Relaxed structures: P42/nmc ZrO2(001) on Pnma CsPbBr3(010)

5 cells of ZrO2(001) on 1 of CsPbBr3(010), with [2-10] along [001]; the film is strained by +4.8% and −1.3% in the plane and −0.2% along its normal. The learned potential PET-MAD placed the film on the substrate, for up to three pairs of terminations. DFT then relaxed up to 6 Å on each side of the interface, with the rest of the substrate held and the rest of the film rigid, and the same atoms of each slab alone.

The interface (24 Br, 8 Cs, 70 O, 8 Pb and 35 Zr atoms), relaxed in r2SCAN+rVV10:
145
Lattice="7.9385 0 0 0 8.429 0 0 0 53.76" pbc="T T F"
Br 0.334 0.029 6.62
Br 3.622 4.257 6.625
Cs 7.91 3.66 6.907
Cs 4.011 7.874 6.908
Br 5.485 1.664 9.227
Br 6.424 5.88 9.229
Pb 3.96 4.213 9.548
Pb 0.011 8.424 9.544
Br 1.503 2.573 10.017
Br 2.468 6.785 10.017
Cs 3.791 0.582 12.579
Br 4.482 4.184 12.579
Cs 0.179 4.796 12.579
Br 7.426 8.398 12.579
Br 1.507 2.561 15.11
Br 2.463 6.776 15.11
Pb 0 0 15.518
Pb 3.969 4.215 15.518
Br 5.476 1.653 15.927
Br 6.432 5.868 15.927
Br 0.513 0.031 18.457
Cs 7.76 3.633 18.457
Br 3.457 4.245 18.457
Cs 4.148 7.847 18.457
Br 5.476 1.653 20.988
Br 6.432 5.868 20.988
Pb 0 0 21.397
Pb 3.969 4.215 21.397
Br 1.507 2.561 21.805
Br 2.463 6.776 21.805
Cs 0.198 4.808 24.239
Br 7.168 8.31 24.224
Cs 3.67 0.685 24.302
Br 4.577 4.198 24.478
Br 2.387 6.658 26.536
Br 1.507 2.575 26.637
Pb 7.915 0.073 27.161
Pb 4.026 4.53 27.388
Br 6.789 5.635 27.69
Br 5.085 0.543 27.884
O 4.255 6.172 29.434
O 5.91 3.153 29.499
O 1.302 4.657 29.52
O 7.702 8.173 29.532
O 2.718 1.468 29.565
Zr 5.861 7.197 30.183
Zr 4.404 2.132 30.419
Zr 7.532 3.958 30.382
Zr 1.262 0.595 30.61
Zr 2.72 5.511 30.585
O 5.192 0.416 31.229
O 6.806 5.691 31.195
O 0.457 2.338 31.346
O 3.587 3.817 31.358
O 2.062 7.291 31.38
O 6.026 3.125 32.091
O 4.433 6.425 32.053
O 2.843 1.377 32.161
O 1.252 4.847 32.167
O 7.728 8.299 32.186
Zr 6.902 1.478 33.037
Zr 2.127 3.102 33.002
Zr 5.282 4.775 32.994
Zr 0.526 6.545 33.03
Zr 3.74 8.101 32.986
O 5.145 0.871 33.936
O 6.716 5.935 33.932
O 0.375 2.612 34
O 3.543 4.283 33.973
O 1.989 7.649 33.996
O 7.456 0.34 34.813
O 2.689 2.044 34.798
O 5.868 3.688 34.789
O 1.084 5.433 34.81
O 4.301 7.052 34.785
Zr 0.943 1.507 35.774
Zr 4.119 3.193 35.774
Zr 7.294 4.879 35.774
Zr 2.531 6.564 35.774
Zr 5.707 8.25 35.774
O 4.916 1.507 36.767
O 0.153 3.193 36.767
O 3.329 4.878 36.767
O 6.504 6.564 36.767
O 1.741 8.25 36.767
O 7.298 0.664 37.345
O 2.534 2.35 37.345
O 5.71 4.036 37.345
O 0.947 5.722 37.345
O 4.122 7.407 37.345
Zr 3.325 0.664 38.338
Zr 6.5 2.35 38.338
Zr 1.737 4.036 38.338
Zr 4.913 5.722 38.338
Zr 0.15 7.407 38.338
O 4.915 1.503 39.372
O 0.152 3.189 39.372
O 3.328 4.874 39.372
O 6.503 6.56 39.372
O 1.74 8.246 39.372
O 7.295 0.661 39.928
O 2.532 2.347 39.928
O 5.708 4.033 39.928
O 0.945 5.719 39.928
O 4.12 7.404 39.928
Zr 0.943 1.507 40.962
Zr 4.119 3.193 40.962
Zr 7.294 4.879 40.962
Zr 2.531 6.564 40.962
Zr 5.707 8.25 40.962
O 4.918 1.508 41.918
O 0.155 3.194 41.918
O 3.33 4.88 41.918
O 6.505 6.566 41.918
O 1.742 8.251 41.918
O 7.295 0.659 42.584
O 2.531 2.345 42.584
O 5.707 4.031 42.584
O 0.944 5.716 42.584
O 4.119 7.402 42.584
Zr 3.31 0.654 43.534
Zr 6.485 2.34 43.534
Zr 1.722 4.026 43.534
Zr 4.898 5.712 43.534
Zr 0.135 7.398 43.534
O 4.909 1.482 44.499
O 0.146 3.167 44.499
O 3.321 4.853 44.499
O 6.497 6.539 44.499
O 1.734 8.225 44.499
O 7.291 0.634 45.283
O 2.528 2.32 45.283
O 5.704 4.005 45.283
O 0.94 5.691 45.283
O 4.116 7.377 45.283
Zr 0.938 1.481 46.21
Zr 4.113 3.167 46.21
Zr 7.289 4.852 46.21
Zr 2.526 6.538 46.21
Zr 5.701 8.224 46.21
O 4.908 1.483 47.097
O 0.145 3.168 47.097
O 3.32 4.854 47.097
O 6.496 6.54 47.097
O 1.733 8.226 47.097

The strained slab of P42/nmc ZrO2(001) alone (70 O and 35 Zr atoms), relaxed in r2SCAN+rVV10:
105
Lattice="7.9385 0 0 0 8.429 0 0 0 30.72" pbc="T T F"
O 2.911 1.403 6.575
O 6.087 3.089 6.575
O 1.324 4.775 6.574
O 4.499 6.46 6.574
O 7.674 8.146 6.574
Zr 1.321 0.563 7.511
Zr 4.497 2.249 7.511
Zr 7.673 3.936 7.511
Zr 2.91 5.621 7.511
Zr 6.085 7.307 7.511
O 5.285 0.562 8.369
O 0.522 2.248 8.369
O 3.697 3.934 8.369
O 6.873 5.62 8.368
O 2.11 7.305 8.368
O 2.901 1.431 9.188
O 6.076 3.118 9.188
O 1.313 4.803 9.188
O 4.488 6.489 9.187
O 7.665 8.175 9.187
Zr 6.914 1.413 10.063
Zr 2.151 3.098 10.063
Zr 5.326 4.784 10.063
Zr 0.563 6.47 10.062
Zr 3.739 8.156 10.063
O 5.157 0.906 11.017
O 0.394 2.592 11.017
O 3.57 4.278 11.017
O 6.745 5.964 11.017
O 1.982 7.649 11.017
O 7.463 0.369 11.874
O 2.7 2.055 11.874
O 5.875 3.741 11.874
O 1.112 5.427 11.874
O 4.288 7.112 11.874
Zr 0.938 1.561 12.842
Zr 4.114 3.247 12.842
Zr 7.289 4.933 12.842
Zr 2.526 6.619 12.842
Zr 5.701 8.305 12.842
O 4.911 1.561 13.835
O 0.148 3.247 13.835
O 3.323 4.933 13.835
O 6.499 6.619 13.835
O 1.736 8.305 13.835
O 7.292 0.719 14.414
O 2.529 2.404 14.414
O 5.705 4.09 14.414
O 0.942 5.776 14.414
O 4.117 7.462 14.414
Zr 3.32 0.719 15.407
Zr 6.495 2.404 15.407
Zr 1.732 4.09 15.407
Zr 4.907 5.776 15.407
Zr 0.144 7.462 15.407
O 4.91 1.557 16.441
O 0.147 3.243 16.441
O 3.322 4.929 16.441
O 6.498 6.615 16.441
O 1.735 8.3 16.441
O 7.29 0.716 16.997
O 2.527 2.401 16.997
O 5.702 4.087 16.997
O 0.939 5.773 16.997
O 4.115 7.459 16.997
Zr 0.938 1.561 18.031
Zr 4.114 3.247 18.031
Zr 7.289 4.933 18.031
Zr 2.526 6.619 18.031
Zr 5.701 8.305 18.031
O 4.912 1.562 18.987
O 0.149 3.248 18.987
O 3.325 4.934 18.987
O 6.5 6.62 18.987
O 1.737 8.306 18.987
O 7.289 0.714 19.652
O 2.526 2.399 19.652
O 5.702 4.085 19.652
O 0.939 5.771 19.652
O 4.114 7.457 19.652
Zr 3.305 0.709 20.603
Zr 6.48 2.395 20.603
Zr 1.717 4.08 20.603
Zr 4.892 5.766 20.603
Zr 0.129 7.452 20.603
O 4.904 1.536 21.567
O 0.141 3.222 21.567
O 3.316 4.907 21.567
O 6.491 6.593 21.567
O 1.728 8.279 21.567
O 7.286 0.688 22.352
O 2.523 2.374 22.352
O 5.698 4.06 22.352
O 0.935 5.745 22.352
O 4.111 7.431 22.352
Zr 0.933 1.535 23.279
Zr 4.108 3.221 23.279
Zr 7.284 4.907 23.279
Zr 2.52 6.593 23.279
Zr 5.696 8.278 23.279
O 4.903 1.537 24.165
O 0.14 3.223 24.165
O 3.315 4.909 24.165
O 6.49 6.595 24.165
O 1.727 8.28 24.165

The interface (24 Br, 8 Cs, 70 O, 8 Pb and 35 Zr atoms), relaxed in r2SCAN+rVV10:
145
Lattice="7.9385 0 0 0 8.429 0 0 0 53.76" pbc="T T F"
Br 1.505 2.503 6.546
Br 2.477 6.724 6.546
Pb 3.928 4.142 6.768
Pb 0.044 8.354 6.768
Br 5.606 1.722 7.327
Br 6.309 5.936 7.333
Br 0.515 0.004 9.594
Cs 7.768 3.653 9.645
Br 3.457 4.221 9.598
Cs 4.153 7.87 9.643
Br 5.476 1.653 12.191
Br 6.432 5.868 12.191
Pb 0 0 12.599
Pb 3.969 4.215 12.599
Br 1.507 2.561 13.007
Br 2.463 6.776 13.007
Cs 3.791 0.582 15.538
Br 4.482 4.184 15.538
Cs 0.179 4.796 15.538
Br 7.426 8.398 15.538
Br 1.507 2.561 18.069
Br 2.463 6.776 18.069
Pb 0 0 18.477
Pb 3.969 4.215 18.477
Br 5.476 1.653 18.886
Br 6.432 5.868 18.886
Br 0.513 0.031 21.417
Cs 7.76 3.633 21.417
Br 3.457 4.245 21.417
Cs 4.148 7.847 21.417
Br 5.558 1.741 23.667
Br 6.282 5.998 23.839
Pb 7.856 0.073 24.396
Pb 4.029 4.193 24.404
Br 2.254 6.568 24.412
Br 1.531 2.53 24.604
Cs 3.798 0.391 26.541
Cs 0.165 4.923 26.875
Br 7.168 0.21 27.315
Br 4.897 3.763 27.293
O 7.694 2.948 29.237
O 4.432 1.058 29.282
O 2.708 4.633 29.298
O 6.126 6.159 29.262
O 1.483 7.734 29.265
Zr 6.104 1.993 30.062
Zr 4.493 5.298 30.113
Zr 7.704 7.088 30.157
Zr 2.917 0.238 30.329
Zr 1.303 3.684 30.326
O 6.924 0.345 30.987
O 5.212 3.598 30.989
O 2.062 1.937 31.128
O 0.477 5.393 31.14
O 3.688 6.929 31.11
O 7.607 2.799 31.835
O 6.02 6.123 31.835
O 4.444 1.008 31.882
O 2.835 4.397 31.9
O 1.301 7.841 31.866
Zr 0.424 1.12 32.752
Zr 3.624 2.729 32.789
Zr 6.791 4.493 32.76
Zr 2.014 6.136 32.773
Zr 5.192 7.767 32.797
O 5.347 3.358 33.727
O 6.934 8.391 33.708
O 2.156 1.638 33.76
O 0.563 5.018 33.765
O 3.733 6.704 33.771
O 7.726 2.458 34.443
O 6.119 5.886 34.426
O 4.548 0.801 34.454
O 2.967 4.139 34.463
O 1.375 7.505 34.455
Zr 2.82 0.228 35.427
Zr 5.995 1.914 35.427
Zr 1.232 3.6 35.427
Zr 4.407 5.285 35.427
Zr 7.583 6.971 35.427
O 6.793 0.228 36.419
O 2.03 1.914 36.419
O 5.205 3.6 36.419
O 0.442 5.285 36.419
O 3.617 6.971 36.419
O 4.411 1.071 36.998
O 7.586 2.757 36.998
O 2.823 4.443 36.998
O 5.998 6.128 36.998
O 1.235 7.814 36.998
Zr 0.438 1.071 37.991
Zr 3.614 2.757 37.991
Zr 6.789 4.443 37.991
Zr 2.026 6.129 37.991
Zr 5.201 7.814 37.991
O 6.792 0.224 39.025
O 2.029 1.91 39.025
O 5.204 3.596 39.025
O 0.441 5.281 39.025
O 3.616 6.967 39.025
O 4.409 1.068 39.581
O 7.584 2.754 39.581
O 2.821 4.44 39.581
O 5.996 6.126 39.581
O 1.233 7.811 39.581
Zr 2.82 0.228 40.615
Zr 5.995 1.914 40.615
Zr 1.232 3.6 40.615
Zr 4.407 5.285 40.615
Zr 7.583 6.971 40.615
O 6.794 0.229 41.571
O 2.031 1.915 41.571
O 5.206 3.601 41.571
O 0.443 5.287 41.571
O 3.619 6.973 41.571
O 4.408 1.066 42.236
O 7.583 2.752 42.236
O 2.82 4.438 42.236
O 5.995 6.123 42.236
O 1.232 7.809 42.236
Zr 0.423 1.061 43.187
Zr 3.599 2.747 43.187
Zr 6.774 4.433 43.187
Zr 2.011 6.119 43.187
Zr 5.186 7.805 43.187
O 6.785 0.203 44.152
O 2.022 1.888 44.152
O 5.197 3.574 44.152
O 0.434 5.26 44.152
O 3.61 6.946 44.152
O 4.404 1.041 44.936
O 7.58 2.726 44.936
O 2.817 4.412 44.936
O 5.992 6.098 44.936
O 1.229 7.784 44.936
Zr 2.814 0.202 45.863
Zr 5.99 1.888 45.863
Zr 1.227 3.574 45.863
Zr 4.402 5.259 45.863
Zr 7.577 6.945 45.863
O 6.784 0.204 46.749
O 2.021 1.89 46.749
O 5.197 3.575 46.749
O 0.433 5.261 46.749
O 3.609 6.947 46.749
